Relaxed point defects in AgZn3GaS5 (P1)

Each is one defect in a periodic cell, named by the atoms that it adds and removes. Nearby atoms may have rearranged, and its site needn't be the most stable one. Unless it was free, the lattice is the bulk crystal's, which may come from another functional.

P in place of one S atom (Ag8Ga8PS39Zn24, charge +1), loosely relaxed in r2SCAN:
80
Lattice="6.336 -3.3391 9.6362 -6.3419 -3.338 9.6397 -0.0105 -13.3333 0.0062" pbc="T T T"
Ag 0.012 -6.716 0.041
Zn -0.016 -10.024 1.828
Zn 0.024 -3.245 1.844
S 0.904 -1.13 2.042
S 0.909 -7.898 2.126
Zn -0.192 -6.486 3.468
S 0.611 -11.251 3.749
S -2.373 -13.533 3.841
S -2.385 -6.852 3.829
S 0.669 -4.434 3.817
Zn -0.062 -13.479 3.885
Ga -0.211 -10.012 5.397
S 0.812 -14.59 5.805
Zn -3.188 -14.541 5.766
Zn 3.226 -14.484 5.798
Zn 3.267 -7.897 5.793
Zn -3.114 -7.831 5.843
Ga -0.019 -3.454 5.76
S -2.398 -10.042 5.874
S -2.288 -3.354 5.936
P 1.015 -8.331 6.3
S 1.012 -10.273 7.405
S 0.837 -4.569 7.526
S -2.411 -13.383 7.654
S 3.923 -13.261 7.65
Zn 3.285 -11.008 7.741
S -2.332 -6.684 7.691
S 4.033 -6.696 7.674
Zn -0.223 -13.914 7.753
Zn -3.117 -11.148 7.796
Zn 0.009 -6.775 7.77
Zn -3.142 -4.495 7.784
Zn 3.186 -4.531 7.756
Ag -0.007 -16.591 9.565
Zn -3.285 -14.416 9.604
Zn 3.159 -14.383 9.562
S -5.566 -14.31 9.566
S -5.503 -7.66 9.64
Zn -3.211 -7.723 9.603
Zn 3.144 -7.675 9.619
Ag 6.275 -3.356 9.614
S -2.539 -16.642 9.711
S 3.756 -16.648 9.683
S 0.858 -14.195 9.654
S -2.529 -9.987 9.719
Ag -0.029 -9.878 9.723
S 3.83 -9.941 9.735
S 0.866 -7.52 9.76
S -2.365 -13.269 11.421
S 4 -13.246 11.413
S -2.327 -6.592 11.441
Ga 3.132 -11.153 11.539
S 4.033 -6.564 11.458
Zn -0.05 -13.283 11.572
Ga -3.14 -11.146 11.593
Zn -0.001 -6.564 11.621
Ga -3.157 -4.491 11.568
Ga 3.144 -4.474 11.553
S 0.86 -11.148 11.693
S 0.866 -4.416 11.683
Ag 3.098 -14.501 13.39
S -2.366 -16.842 13.475
Zn -0.031 -16.721 13.541
S 0.611 -14.478 13.477
Ag -3.218 -14.44 13.51
S -2.327 -10.188 13.492
Ag -3.143 -7.784 13.513
S 0.593 -7.793 13.535
Ag 3.093 -7.766 13.474
Zn 0.013 -10.058 13.55
S 0.783 -17.879 15.443
Ga 0.1 -13.381 15.399
Ga -0.018 -6.727 15.445
S -2.148 -13.352 15.521
S 0.857 -11.19 15.452
S -2.296 -6.65 15.61
S 0.884 -14.521 17.194
S 0.862 -7.854 17.198
Zn -0.059 -16.652 17.32
Zn 0.012 -10.02 17.38

P in place of one S atom (Ag8Ga8PS39Zn24, charge +3), relaxed in r2SCAN:
80
Lattice="6.336 -3.3391 9.6362 -6.3419 -3.338 9.6397 -0.0105 -13.3333 0.0062" pbc="T T T"
Zn -0.03 -10.025 1.834
Zn 0.037 -3.252 1.872
S 0.908 -1.129 2.035
S 0.897 -7.899 2.124
Zn -0.2 -6.476 3.465
S -2.369 -13.525 3.841
S 0.611 -11.227 3.766
S -2.391 -6.843 3.839
S 0.689 -4.438 3.842
Zn -0.059 -13.46 3.882
Ga -0.268 -9.993 5.391
S 0.812 -14.585 5.799
Zn -3.193 -14.538 5.763
Zn 3.226 -14.484 5.793
Zn 3.304 -7.862 5.817
Zn -3.139 -7.83 5.834
Ga -0.031 -3.433 5.766
S -2.434 -10.042 5.874
S -2.297 -3.356 5.922
P 1.027 -8.323 6.298
S 1.012 -10.193 7.401
S 0.843 -4.568 7.541
Zn -0.229 -13.914 7.746
S -2.419 -13.392 7.656
S 3.912 -13.267 7.654
S -2.341 -6.697 7.694
S 4.047 -6.678 7.691
Zn -3.149 -11.174 7.79
Zn 3.333 -11.008 7.752
Zn -0.032 -6.717 7.768
Zn -3.147 -4.499 7.768
Zn 3.202 -4.513 7.758
Ag -0.013 -16.616 9.57
Zn -3.287 -14.429 9.6
Zn 3.148 -14.385 9.565
S -5.57 -14.314 9.568
S 0.846 -14.221 9.649
Zn -3.201 -7.75 9.622
Zn 3.194 -7.699 9.617
Ag 6.307 -3.355 9.614
S -2.531 -16.653 9.696
S 3.779 -16.643 9.678
Ag -6.318 -10.048 9.678
S -2.514 -10.017 9.708
Ag -0.008 -9.881 9.748
S -5.491 -7.666 9.66
S 0.89 -7.568 9.713
S 3.835 -9.957 9.751
S -2.385 -13.288 11.435
S 3.987 -13.253 11.421
S -2.3 -6.589 11.431
S 4.046 -6.572 11.458
Zn -0.075 -13.291 11.558
Ga -3.154 -11.163 11.593
Ga 3.12 -11.16 11.564
Zn 0.031 -6.58 11.597
Ga -3.151 -4.489 11.567
Ga 3.17 -4.477 11.554
S 0.842 -11.148 11.72
S 0.887 -4.437 11.669
Ag 3.088 -14.506 13.383
S -2.356 -16.841 13.471
Zn -0.02 -16.716 13.522
Ag -3.218 -14.456 13.528
S 0.607 -14.468 13.47
S -2.351 -10.176 13.49
Ag -3.126 -7.766 13.476
S 0.607 -7.799 13.524
Ag 3.098 -7.753 13.457
Zn -0.015 -10.058 13.577
S 0.78 -17.872 15.434
Ga 0.093 -13.383 15.399
Ga -0.023 -6.708 15.427
S -2.163 -13.336 15.515
S 0.842 -11.188 15.465
S -2.301 -6.656 15.587
S 0.86 -14.525 17.201
S 0.857 -7.847 17.193
Zn -0.073 -16.661 17.316
Zn 0.03 -10.026 17.394

P in place of one S atom (Ag8Ga8PS39Zn24, charge +2, atomic moments summing to 0.7 μB), relaxed in r2SCAN:
80
Lattice="6.336 -3.3391 9.6362 -6.3419 -3.338 9.6397 -0.0105 -13.3333 0.0062" pbc="T T T"
Ag 0.022 -6.716 0.057
Zn -0.026 -10.026 1.834
Zn 0.033 -3.24 1.853
S 0.909 -1.123 2.037
S 0.909 -7.904 2.141
Zn -0.2 -6.46 3.446
S -2.369 -13.528 3.845
S 0.61 -11.235 3.771
S -2.387 -6.843 3.836
S 0.68 -4.427 3.827
Zn -0.059 -13.47 3.884
Ga -0.263 -9.993 5.388
S 0.809 -14.588 5.804
Zn -3.193 -14.54 5.764
Zn 3.226 -14.485 5.795
Zn 3.302 -7.881 5.809
Zn -3.139 -7.829 5.832
Ga -0.029 -3.443 5.763
S -2.428 -10.039 5.88
S -2.292 -3.355 5.93
P 1.028 -8.332 6.29
S 1.022 -10.202 7.411
S 0.839 -4.581 7.531
S -2.413 -13.387 7.653
S 3.919 -13.262 7.65
S -2.341 -6.691 7.684
S 4.042 -6.68 7.681
Zn -0.227 -13.921 7.751
Zn -3.142 -11.167 7.795
Zn 3.326 -11.006 7.757
Zn -0.027 -6.743 7.756
Zn -3.147 -4.49 7.776
Zn 3.196 -4.514 7.757
Ag -0.012 -16.601 9.562
Zn -3.288 -14.423 9.599
Zn 3.153 -14.386 9.56
S -5.568 -14.308 9.573
Zn -3.208 -7.735 9.611
Zn 3.189 -7.688 9.615
Ag 6.29 -3.356 9.609
S -2.534 -16.648 9.704
S 3.767 -16.646 9.683
S 0.851 -14.205 9.655
S -2.521 -10.005 9.714
Ag -0.011 -9.89 9.735
S -5.494 -7.666 9.654
S 0.884 -7.57 9.722
S 3.833 -9.949 9.753
S -2.381 -13.281 11.427
S 3.99 -13.255 11.417
S -2.309 -6.59 11.429
S 4.039 -6.565 11.455
Zn -0.07 -13.286 11.565
Ga -3.143 -11.158 11.6
Ga 3.132 -11.162 11.56
Zn 0.021 -6.577 11.6
Ga -3.151 -4.488 11.569
Ga 3.161 -4.472 11.556
S 0.854 -11.147 11.712
S 0.879 -4.433 11.668
Ag 3.088 -14.506 13.391
S -2.357 -16.845 13.475
Zn -0.024 -16.722 13.527
Ag -3.216 -14.454 13.519
S 0.606 -14.474 13.469
S -2.343 -10.178 13.497
Ag -3.135 -7.769 13.492
S 0.597 -7.801 13.519
Ag 3.092 -7.756 13.463
Zn -0.008 -10.06 13.571
S 0.779 -17.876 15.436
Ga 0.095 -13.39 15.399
Ga -0.019 -6.719 15.43
S -2.159 -13.349 15.521
S 0.84 -11.194 15.46
S -2.295 -6.653 15.598
S 0.867 -14.521 17.203
S 0.859 -7.852 17.19
Zn -0.063 -16.658 17.322
Zn 0.027 -10.023 17.394

Sn in place of one Ga atom (Ag8Ga7S40SnZn24, charge +1), loosely relaxed in r2SCAN:
80
Lattice="6.336 -3.3391 9.6362 -6.3419 -3.338 9.6397 -0.0105 -13.3333 0.0062" pbc="T T T"
Zn -0.054 -10.021 1.896
Zn -0.004 -3.268 1.899
S 0.741 -7.799 2.055
S 0.889 -1.132 2.061
S -2.34 -13.506 3.833
S 0.601 -11.137 3.85
S -2.365 -6.832 3.834
Zn -0.006 -13.404 3.91
S 0.603 -4.459 3.853
Zn -0.045 -6.685 3.96
Zn -3.134 -14.502 5.774
S 0.816 -14.54 5.818
Zn 3.2 -14.497 5.799
Ga -0.012 -10.054 5.761
S 0.807 -7.874 5.816
Zn -3.139 -7.824 5.792
Ga -0.003 -3.377 5.77
S -2.29 -9.98 5.913
Zn 3.181 -7.841 5.861
S -2.28 -3.322 5.928
S 0.843 -11.18 7.527
S 0.85 -4.507 7.535
S -2.346 -6.66 7.641
S -2.365 -13.354 7.665
Zn -0.022 -13.343 7.713
S 3.977 -13.336 7.662
Zn -3.178 -11.183 7.677
Zn -0.01 -6.664 7.733
S 3.986 -6.666 7.681
Zn -3.154 -4.472 7.744
Zn 3.183 -11.149 7.756
Zn 3.188 -4.471 7.769
Zn -3.256 -14.451 9.536
Ag 6.293 -16.663 9.626
Zn 3.11 -14.396 9.573
S -5.533 -14.274 9.63
S 0.817 -14.299 9.61
Ag 0.014 -9.995 9.611
Ag 6.259 -9.964 9.554
S -2.522 -9.932 9.593
Zn 3.112 -7.711 9.603
S -5.522 -7.618 9.647
Zn -3.241 -7.635 9.561
S 0.818 -7.614 9.635
Ag -0.03 -3.341 9.621
S -2.556 -16.671 9.701
S 3.782 -16.643 9.706
S 3.759 -9.976 9.695
S -2.297 -13.379 11.429
S 3.968 -13.266 11.428
S -2.332 -6.595 11.424
S 4.004 -6.59 11.436
Zn 0.089 -13.329 11.536
Zn 0.008 -6.604 11.527
Sn -3.189 -11.141 11.575
Ga 3.159 -11.149 11.564
Ga -3.175 -4.489 11.574
Ga 3.172 -4.483 11.565
S 0.864 -11.15 11.707
S 0.891 -4.468 11.702
S -2.341 -16.865 13.478
Zn -0.004 -16.745 13.55
Ag -3.236 -14.496 13.534
S 0.598 -14.481 13.506
Ag 3.11 -14.464 13.485
S 0.596 -7.791 13.489
Ag 3.109 -7.768 13.488
Ag -3.237 -7.711 13.499
S -2.304 -10.115 13.569
Zn 0.08 -10.052 13.572
Ga -0.015 -13.387 15.406
Ga -0.004 -6.72 15.411
S 0.817 -17.884 15.456
S 0.815 -11.218 15.475
S -2.295 -13.321 15.568
S -2.282 -6.658 15.585
S 0.83 -14.523 17.177
S 0.844 -7.849 17.181
Zn -0.035 -16.691 17.347
Zn -0.019 -10.007 17.377

Sn in place of one Ga atom (Ag8Ga7S40SnZn24, charge -1), loosely relaxed in r2SCAN:
80
Lattice="6.336 -3.3391 9.6362 -6.3419 -3.338 9.6397 -0.0105 -13.3333 0.0062" pbc="T T T"
Zn -0.175 -10.052 1.906
Zn 0.018 -3.299 1.904
S -0.236 -7.754 1.997
S 0.889 -1.142 2.05
S -2.315 -13.54 3.836
S 0.633 -11.13 3.839
Zn 0.02 -13.388 3.899
S 0.609 -4.485 3.864
S -2.541 -6.699 4.028
Zn -0.214 -6.687 4.008
Ga 0.009 -10.032 5.746
Zn -3.142 -14.482 5.797
S 0.832 -14.537 5.805
Zn 3.222 -14.482 5.785
S 0.855 -7.861 5.78
Zn 3.284 -7.806 5.793
Ga 0.016 -3.376 5.763
S -2.267 -9.976 5.894
Zn -3.184 -7.847 5.88
S -2.257 -3.289 5.968
S 0.819 -11.175 7.52
S 0.858 -4.513 7.531
S -2.375 -13.33 7.658
Zn -0.044 -13.332 7.692
S 3.998 -13.334 7.654
Zn 3.152 -11.151 7.728
Zn -3.1 -11.103 7.748
S -2.335 -6.655 7.683
Zn 0 -6.686 7.699
S 3.984 -6.668 7.698
Zn -3.156 -4.487 7.746
Zn 3.198 -4.483 7.744
Zn 3.077 -14.438 9.519
Zn -3.164 -14.407 9.617
S 0.807 -14.324 9.552
S 3.711 -9.951 9.608
S -2.423 -9.926 9.61
Zn -3.159 -7.731 9.587
Zn 3.081 -7.725 9.592
S -5.465 -7.586 9.644
S 0.798 -7.592 9.633
Ag -0.048 -3.353 9.616
S -2.568 -16.685 9.695
S 3.8 -16.674 9.683
S -5.475 -14.242 9.67
Ag 0.089 -10.048 9.738
S 3.841 -13.453 11.438
S -2.147 -13.359 11.384
S 4.018 -6.59 11.411
Zn 0.157 -13.244 11.484
S -2.338 -6.596 11.463
Zn -0.003 -6.603 11.538
Sn -3.527 -11.195 11.625
Ga 3.589 -11.156 11.615
Ga -3.169 -4.495 11.571
Ga 3.182 -4.485 11.558
S 1.106 -11.17 11.735
S 0.901 -4.462 11.699
Ag -3.185 -14.416 13.403
S -2.342 -16.846 13.466
Zn -0.004 -16.725 13.546
S 0.588 -14.48 13.5
Zn 0.145 -10.112 13.515
Ag -3.21 -7.851 13.506
S 0.604 -7.781 13.481
Ag 3.092 -7.618 13.505
Ag 3.072 -14.53 13.571
S -2.161 -10.142 13.58
Ga -0.025 -13.406 15.405
Ga -0.007 -6.723 15.387
S 0.811 -17.879 15.46
S -2.304 -13.346 15.546
S 0.8 -11.247 15.518
S -2.284 -6.647 15.57
S 0.878 -14.536 17.15
S 0.841 -7.845 17.166
Zn -0.004 -16.685 17.387
Zn -0.025 -10.015 17.382
Ag -0.061 -13.232 19.061
Ag -0.016 -19.952 19.254

Sn in place of one Ga atom (Ag8Ga7S40SnZn24, atomic moments summing to 0.7 μB), loosely relaxed in r2SCAN:
80
Lattice="6.336 -3.3391 9.6362 -6.3419 -3.338 9.6397 -0.0105 -13.3333 0.0062" pbc="T T T"
Zn -0.075 -10 1.896
Zn 0.006 -3.278 1.902
S 0.605 -7.804 2.056
S 0.892 -1.137 2.058
S -2.331 -13.512 3.828
S 0.603 -11.14 3.844
S -2.416 -6.82 3.847
Zn 0.005 -13.399 3.906
Zn -0.091 -6.715 3.942
S 0.592 -4.476 3.857
Zn -3.133 -14.483 5.781
S 0.82 -14.543 5.813
Zn 3.204 -14.493 5.798
S -2.278 -9.987 5.846
Ga -0.002 -10.048 5.753
S 0.82 -7.872 5.814
Zn -3.135 -7.839 5.802
Ga 0.002 -3.382 5.767
Zn 3.212 -7.834 5.896
S -2.275 -3.3 5.934
S 0.846 -11.188 7.518
S 0.858 -4.508 7.536
Zn -3.158 -11.15 7.646
S -2.339 -6.633 7.618
S -2.366 -13.344 7.66
Zn -0.028 -13.344 7.712
S 3.983 -13.335 7.661
Zn -0.007 -6.67 7.721
S 3.984 -6.67 7.743
Zn -3.166 -4.471 7.729
Zn 3.182 -11.15 7.759
Zn 3.195 -4.478 7.768
S -2.469 -9.854 9.434
Zn -3.22 -7.65 9.527
Ag 6.301 -16.66 9.621
Zn -3.234 -14.451 9.559
Zn 3.104 -14.4 9.562
S -5.525 -14.279 9.637
S 0.821 -14.3 9.602
Ag 0.027 -10.002 9.621
Ag 6.263 -9.959 9.558
Zn 3.096 -7.725 9.635
S -5.511 -7.607 9.645
S 0.81 -7.599 9.641
Ag -0.041 -3.337 9.617
S 3.784 -16.647 9.707
S 3.743 -9.984 9.702
S -2.553 -3.362 9.676
S -2.263 -13.486 11.426
S 3.94 -13.277 11.415
S -2.34 -6.601 11.421
S 4.009 -6.588 11.446
Zn 0.052 -13.34 11.533
Zn -0.005 -6.604 11.536
Ga 3.141 -11.158 11.573
Sn -3.174 -11.11 11.573
Ga -3.17 -4.494 11.567
Ga 3.171 -4.485 11.565
S 0.85 -11.157 11.726
S 0.889 -4.465 11.699
S -2.339 -16.873 13.476
Ag -3.235 -14.479 13.527
S 0.604 -14.487 13.514
Ag 3.102 -14.484 13.46
S 0.618 -7.777 13.487
Ag -3.24 -7.733 13.496
Ag 3.119 -7.746 13.502
Zn -0.006 -16.74 13.552
Zn 0.065 -10.045 13.603
S -2.245 -10.054 13.737
Ga -0.013 -13.391 15.41
Ga -0.009 -6.717 15.4
S 0.818 -17.881 15.458
S 0.831 -11.229 15.495
S -2.291 -13.332 15.578
S -2.283 -6.649 15.592
S 0.837 -14.524 17.175
S 0.835 -7.85 17.169
Zn -0.023 -16.688 17.36
Zn -0.025 -10.012 17.38

Bi in place of one S atom (Ag8BiGa8S39Zn24, charge -1), loosely relaxed in r2SCAN:
80
Lattice="6.336 -3.3391 9.6362 -6.3419 -3.338 9.6397 -0.0105 -13.3333 0.0062" pbc="T T T"
Zn -0.004 -3.234 1.847
Zn 0.029 -9.963 1.905
S 0.894 -7.804 1.94
S 0.902 -1.122 2.014
Zn -0.066 -6.643 3.723
S -2.352 -13.537 3.843
S 0.581 -11.235 3.798
S -2.406 -6.82 3.769
S 0.591 -4.379 3.789
Zn -0.014 -13.45 3.876
Ga -0.025 -10.122 5.728
S 0.813 -14.558 5.796
Zn -3.135 -14.51 5.808
Zn 3.195 -14.498 5.799
Zn -3.044 -7.863 5.781
Zn 3.441 -7.817 5.76
Ga 0.01 -3.4 5.763
S -2.342 -10.066 5.915
Bi 0.886 -7.697 5.85
S -2.274 -3.334 5.949
S 0.828 -11.291 7.52
S 0.851 -4.409 7.606
S -2.355 -13.367 7.68
Zn -0.015 -13.415 7.737
S 3.981 -13.348 7.664
Zn 3.152 -11.15 7.709
S -2.426 -6.66 7.715
S 4.086 -6.641 7.695
Zn -3.146 -11.161 7.768
Zn -3.159 -4.469 7.777
Zn 3.19 -4.49 7.764
Zn -0.097 -6.575 7.938
Ag 0 -9.982 9.522
Ag 6.255 -9.995 9.542
Ag 6.263 -16.639 9.621
Zn -3.233 -14.387 9.604
Zn 3.116 -14.386 9.596
S -5.521 -14.291 9.623
S 3.754 -9.977 9.647
Zn -3.232 -7.741 9.624
Zn 3.102 -7.705 9.55
S -5.517 -7.645 9.646
S -2.567 -16.644 9.721
Ag -0.072 -16.65 9.701
S 3.764 -16.648 9.717
S 0.825 -14.3 9.665
S -2.524 -9.982 9.686
S 0.816 -7.6 9.765
S -2.35 -13.258 11.442
S 4.018 -13.236 11.406
S 4.001 -6.587 11.406
Zn -0.018 -13.285 11.536
Ga 3.136 -11.145 11.521
S -2.33 -6.594 11.457
Ga -3.162 -11.135 11.561
S 0.866 -11.146 11.649
Zn 0.005 -6.63 11.641
Ga -3.162 -4.491 11.579
Ga 3.159 -4.494 11.572
S 0.881 -4.481 11.732
Ag 3.139 -14.467 13.431
S -2.228 -10.145 13.403
S -2.35 -16.843 13.486
S 0.624 -14.488 13.464
Ag -3.26 -14.429 13.516
Zn 0.084 -10.074 13.521
Ag -3.246 -7.819 13.507
Ag 3.144 -7.745 13.48
Zn -0.014 -16.728 13.563
S 0.634 -7.801 13.555
Ga 0.058 -13.414 15.39
S 0.868 -11.225 15.447
Ga -0.019 -6.719 15.436
S 0.809 -17.883 15.466
S -2.198 -13.355 15.558
S -2.294 -6.663 15.574
S 0.864 -14.544 17.168
S 0.849 -7.822 17.204
Zn -0.028 -16.683 17.366
Zn 0.058 -10.008 17.371

Bi in place of one S atom (Ag8BiGa8S39Zn24, charge +1), loosely relaxed in r2SCAN:
80
Lattice="6.336 -3.3391 9.6362 -6.3419 -3.338 9.6397 -0.0105 -13.3333 0.0062" pbc="T T T"
Ag -0.002 -6.742 0.248
Zn 0.004 -3.136 1.748
Zn -0.024 -10.025 1.968
S 0.919 -1.059 1.969
S 0.948 -7.893 2.544
Zn -0.424 -6.194 3.583
S 0.642 -4.228 3.747
S -2.353 -13.564 3.828
S 0.588 -11.288 3.83
Zn -0.023 -13.504 3.878
Bi 0.922 -7.699 5.396
Ga -0.048 -10.187 5.725
Ga -0.009 -3.312 5.742
Zn -3.136 -14.507 5.806
S 0.836 -14.519 5.826
Zn 3.224 -14.497 5.785
Zn -3.087 -7.918 5.789
Zn 3.53 -7.824 5.755
S -2.273 -3.343 5.937
S -2.338 -10.084 5.963
S 0.908 -4.475 7.474
S 0.844 -11.217 7.552
S -2.354 -13.374 7.683
S 3.978 -13.356 7.667
Zn 3.183 -11.16 7.738
S -2.417 -6.678 7.678
S 4.071 -6.667 7.683
Zn -0.017 -13.36 7.76
Zn -3.198 -11.212 7.792
Zn -3.194 -4.463 7.756
Zn 3.278 -4.48 7.756
Zn -0.217 -6.335 8.077
Zn -3.212 -14.393 9.61
Zn 3.108 -14.394 9.589
Ag -0.114 -10.035 9.585
S -5.521 -7.696 9.644
Zn -3.238 -7.745 9.63
S 0.826 -7.664 9.557
Zn 3.146 -7.738 9.551
Ag -0.009 -3.364 9.577
S -2.532 -16.651 9.682
S 3.79 -16.644 9.698
S 0.815 -14.321 9.659
S -5.499 -14.206 9.673
S -2.627 -10.017 9.733
S 3.812 -10.001 9.686
S 3.991 -13.265 11.437
S -2.305 -6.586 11.408
S 4.016 -6.58 11.372
S -2.348 -13.287 11.48
Ga 3.091 -11.192 11.492
Zn 0.03 -6.664 11.516
Ga 3.154 -4.488 11.545
Zn -0.012 -13.354 11.575
S 0.835 -11.191 11.64
Ga -3.144 -4.476 11.552
Ga -3.076 -11.156 11.651
S 0.878 -4.507 11.671
S -2.164 -10.108 13.44
S 3.767 -10.147 13.413
S -2.326 -16.867 13.464
Zn 0.007 -16.766 13.54
Ag -3.248 -14.485 13.537
S 0.632 -14.517 13.524
Ag 3.137 -14.499 13.475
Zn 0.154 -10.072 13.523
Ag -3.19 -7.792 13.464
S 0.633 -7.788 13.485
Ag 3.125 -7.651 13.453
Ga 0.054 -13.444 15.448
Ga -0.002 -6.714 15.391
S 0.819 -17.879 15.472
S 0.865 -11.25 15.453
S -2.277 -6.669 15.549
S -2.21 -13.373 15.572
S 0.828 -7.853 17.17
S 0.811 -14.513 17.296
Zn -0.033 -16.685 17.376
Zn 0.057 -10.053 17.358
Ag -0.043 -19.901 19.195

Bi in place of one S atom (Ag8BiGa8S39Zn24, charge +3), loosely relaxed in r2SCAN:
80
Lattice="6.336 -3.3391 9.6362 -6.3419 -3.338 9.6397 -0.0105 -13.3333 0.0062" pbc="T T T"
Ag -0.045 -6.674 0.261
Zn 0.017 -3.099 1.769
Zn -0.054 -10.107 1.963
S 0.937 -1.042 2.011
S 0.977 -7.942 2.53
Zn -0.433 -6.112 3.09
S -2.426 -6.866 3.803
S 0.675 -4.286 3.758
S -2.344 -13.554 3.853
Zn -0.022 -13.51 3.924
S 0.588 -11.28 3.86
Bi 1.014 -7.742 5.253
Ga -0.157 -10.207 5.722
Zn -3.15 -14.504 5.815
Zn 3.21 -14.512 5.799
Zn 3.755 -7.729 5.766
Ga -0.053 -3.353 5.751
S 0.817 -14.564 5.85
Zn -3.097 -7.9 5.855
S -2.3 -3.351 5.935
S -2.403 -10.078 5.964
S 0.92 -4.567 7.428
S 0.824 -11.169 7.545
S -2.366 -13.369 7.686
Zn -0.036 -13.347 7.749
S 3.957 -13.345 7.671
S -2.397 -6.667 7.708
S 4.064 -6.666 7.736
Zn -3.244 -11.225 7.804
Zn 3.166 -11.158 7.755
Zn 3.289 -4.469 7.775
Zn -3.181 -4.439 7.796
Zn -0.221 -6.343 8.217
Ag 0.05 -3.388 9.519
Ag 6.294 -16.571 9.625
Zn -3.204 -14.4 9.611
Zn 3.101 -14.409 9.581
S 0.807 -14.328 9.642
Ag -0.095 -10.047 9.613
Zn 3.137 -7.747 9.612
S 3.79 -16.654 9.72
S -2.492 -16.64 9.706
S -5.498 -14.224 9.67
S -2.618 -10.019 9.721
S 3.796 -10.017 9.727
S -5.501 -7.681 9.679
Zn -3.211 -7.74 9.662
S 0.828 -7.683 9.656
S -2.295 -6.578 11.438
S 4.034 -6.581 11.414
S -2.336 -13.308 11.487
S 3.976 -13.309 11.452
Ga 3.096 -11.236 11.532
Zn -0.001 -13.399 11.59
Ga -3.015 -11.177 11.612
Zn 0.038 -6.63 11.584
Ga -3.116 -4.461 11.571
Ga 3.152 -4.482 11.584
S 0.845 -11.225 11.653
S 0.876 -4.465 11.681
S -2.135 -10.086 13.404
S -2.335 -16.858 13.496
Ag -3.246 -14.491 13.528
Ag 3.102 -14.529 13.486
Zn 0.201 -10.05 13.517
Ag -3.165 -7.797 13.487
S 0.673 -7.781 13.52
Ag 3.16 -7.754 13.459
Zn -0.009 -16.775 13.577
S 0.605 -14.518 13.563
Ga 0.014 -6.719 15.43
S 0.812 -17.879 15.497
Ga 0.027 -13.412 15.458
S 0.858 -11.221 15.468
S -2.282 -13.32 15.575
S -2.267 -6.675 15.568
S 0.843 -7.838 17.221
S 0.754 -14.487 17.324
Zn -0.054 -16.684 17.383
Zn 0.074 -10.022 17.394

Bi in place of one S atom (Ag8BiGa8S39Zn24, atomic moments summing to 0.7 μB), loosely relaxed in r2SCAN:
80
Lattice="6.336 -3.3391 9.6362 -6.3419 -3.338 9.6397 -0.0105 -13.3333 0.0062" pbc="T T T"
Zn -0.004 -3.216 1.814
Zn 0.003 -9.982 1.916
S 0.904 -1.115 2.009
S 0.89 -7.82 2.116
Zn -0.193 -6.479 3.681
S -2.349 -13.545 3.84
S 0.582 -11.226 3.819
S -2.457 -6.811 3.784
S 0.617 -4.333 3.787
Zn -0.014 -13.448 3.876
Zn -3.138 -14.506 5.807
S 0.821 -14.542 5.8
Zn 3.208 -14.498 5.789
Ga -0.047 -10.16 5.754
Zn -3.079 -7.882 5.782
Zn 3.502 -7.829 5.793
Bi 0.914 -7.706 5.761
Ga -0.002 -3.36 5.755
S -2.35 -10.07 5.933
S -2.274 -3.333 5.941
S 0.833 -11.275 7.546
S 0.875 -4.407 7.569
S -2.354 -13.376 7.683
Zn -0.018 -13.407 7.742
S 3.98 -13.359 7.665
Zn 3.166 -11.165 7.727
S -2.428 -6.665 7.693
S 4.087 -6.642 7.706
Zn -3.156 -11.185 7.782
Zn -3.171 -4.46 7.765
Zn 3.232 -4.476 7.763
Zn -0.155 -6.441 7.944
Ag 6.284 -16.63 9.6
Zn -3.224 -14.391 9.609
Zn 3.117 -14.39 9.596
S -5.513 -14.273 9.64
Ag -0.036 -9.998 9.559
S -5.517 -7.666 9.64
Zn -3.235 -7.744 9.625
Zn 3.131 -7.719 9.561
S 0.825 -7.614 9.629
Ag -0.056 -16.654 9.679
S -2.556 -16.65 9.707
S 3.778 -16.646 9.713
S 0.826 -14.305 9.66
S -2.555 -9.993 9.702
S 3.775 -9.986 9.662
Ag 6.293 -10.046 9.656
S 4.005 -13.243 11.42
S -2.325 -6.593 11.434
S 4.005 -6.59 11.406
S -2.351 -13.26 11.453
Zn -0.017 -13.307 11.543
Ga 3.125 -11.156 11.516
Ga -3.149 -11.138 11.59
Zn 0.008 -6.648 11.553
Ga -3.158 -4.486 11.57
Ga 3.164 -4.491 11.565
S 0.856 -11.16 11.653
S 0.885 -4.503 11.706
Ag 3.135 -14.481 13.444
S -2.227 -10.146 13.432
S -2.338 -16.85 13.475
Zn -0.003 -16.74 13.547
S 0.625 -14.496 13.479
Ag -3.254 -14.45 13.517
Zn 0.092 -10.075 13.525
Ag -3.215 -7.808 13.49
S 0.623 -7.799 13.501
Ag 3.125 -7.714 13.479
Ga 0.058 -13.436 15.411
Ga -0.005 -6.714 15.4
S 0.812 -17.878 15.463
S 0.854 -11.238 15.453
S -2.203 -13.374 15.567
S -2.281 -6.664 15.561
S 0.853 -14.541 17.214
S 0.845 -7.829 17.177
Zn -0.029 -16.691 17.371
Zn 0.062 -10.014 17.369
